Relaxed structures from a DFT study of one Ga atom on free-standing monolayer h-BN with a four-atom hole (one N and its three neighbours) whose 6 rim atoms are replaced by O

They can include metastable forms and reference structures, such as a clean host or a free molecule. Learned potentials proposed many of the starting structures, and made any amorphous part.

A slab (B33GaN29O6, net moment 1 μB), relaxed in r2SCAN+rVV10:
69
Lattice="14.9964 0 0 -7.4982 12.9873 0 0 0 14" pbc="T T F"
N 7.497 0.002 6.532
B 3.722 0.671 6.546
B 6.245 0.721 6.54
B 8.75 0.721 6.54
B 11.272 0.671 6.546
N 3.684 2.128 6.548
N 11.31 2.128 6.546
N 6.233 2.162 6.55
N 8.761 2.162 6.549
O -1.201 2.274 6.525
O 1.199 2.274 6.525
B 2.442 2.889 6.538
B 12.552 2.889 6.536
B -0.001 2.95 6.513
N -2.494 4.332 6.524
N 2.492 4.332 6.527
N 10.005 4.317 6.548
N -0.001 4.373 6.497
B 3.746 5.048 6.54
B 11.248 5.048 6.536
B -1.256 5.072 6.511
B 1.253 5.072 6.513
N -1.253 6.504 6.51
N 1.25 6.504 6.512
N 3.75 6.492 6.534
N 11.244 6.492 6.53
B -2.502 7.214 6.519
B -0.001 7.22 6.51
B 2.5 7.214 6.523
B 4.999 7.217 6.545
B 9.995 7.217 6.541
N -4.994 8.662 6.535
N -2.492 8.651 6.514
N -0.001 8.658 6.508
N 2.49 8.651 6.518
N 4.992 8.662 6.539
B -3.734 9.365 6.521
B -1.247 9.377 6.512
B 1.244 9.377 6.514
B 3.732 9.365 6.525
N -3.712 10.8 6.51
N -1.241 10.819 6.514
N 1.238 10.819 6.516
N 3.71 10.8 6.513
B -4.945 11.512 6.533
B -2.48 11.537 6.52
B -0.001 11.546 6.522
B 2.477 11.537 6.522
B 4.942 11.512 6.534
O -4.93 12.889 6.547
O 4.928 12.889 6.546
N -2.501 12.98 6.532
N 2.499 12.98 6.533
B 4.962 2.865 6.552
B 7.497 2.884 6.554
B 10.032 2.865 6.551
N 4.989 4.317 6.55
N 7.497 4.329 6.558
B 6.245 5.051 6.556
B 8.748 5.051 6.555
N 6.253 6.507 6.555
N 8.741 6.507 6.553
B 7.497 7.256 6.558
N 7.497 8.731 6.558
B 6.217 9.426 6.554
B 8.777 9.426 6.553
O -6.13 10.811 6.552
O 6.128 10.811 6.552
Ga 0 0.015 7.503

A slab (B33GaN29O6, net moment 1 μB), relaxed in r2SCAN+rVV10:
69
Lattice="14.9964 0 0 -7.4982 12.9873 0 0 0 14" pbc="T T F"
O -1.202 2.242 5.909
O 1.2 2.242 5.903
B -0.001 2.925 5.948
B 2.438 2.871 5.95
N -0.001 4.354 5.939
B 3.713 0.658 6.014
B 6.242 0.709 6.013
B 8.752 0.709 6.01
B 11.281 0.657 6.006
N 3.683 2.115 5.987
N 11.311 2.115 5.984
N 6.232 2.15 6.004
N 8.762 2.15 6.002
B 4.96 2.853 5.993
B 7.497 2.872 6
B 10.034 2.853 5.991
B 12.556 2.871 5.95
N -2.492 4.316 5.958
N 2.49 4.316 5.958
N 4.988 4.305 5.984
N 7.497 4.317 5.992
N 10.006 4.305 5.984
B 3.744 5.035 5.977
B 6.245 5.041 5.988
B 8.749 5.041 5.988
B 11.25 5.035 5.977
B -1.253 5.056 5.957
B 1.25 5.056 5.957
N -1.253 6.491 5.973
N 1.25 6.491 5.972
N 3.75 6.48 5.983
N 6.253 6.496 5.986
N 8.741 6.496 5.986
N 11.244 6.48 5.984
B -2.502 7.203 5.986
B -0.001 7.207 5.982
B 2.5 7.203 5.985
B 4.999 7.209 5.988
B 7.497 7.248 5.985
B 9.995 7.209 5.989
N -2.495 8.642 6
N -0.001 8.647 5.999
N 2.492 8.642 5.998
N -4.997 8.654 5.996
N 4.994 8.654 5.992
N 7.497 8.72 5.981
B -3.739 9.359 6.005
B -1.248 9.366 6.007
B 1.245 9.366 6.006
B 3.736 9.359 6.001
B 6.22 9.425 5.983
B 8.774 9.425 5.988
O -6.145 10.806 5.985
N -3.724 10.796 6.018
N -1.244 10.808 6.018
N 1.241 10.808 6.016
N 3.721 10.796 6.011
O 6.143 10.806 5.972
B -4.968 11.51 6.017
B -2.487 11.526 6.021
B -0.001 11.534 6.018
B 2.484 11.526 6.016
B 4.965 11.51 6.006
O -4.947 12.889 6.038
O 4.944 12.889 6.022
N -2.506 12.969 6.018
N -0.001 12.978 6.015
N 2.503 12.969 6.012
Ga -0.002 0.78 8.097
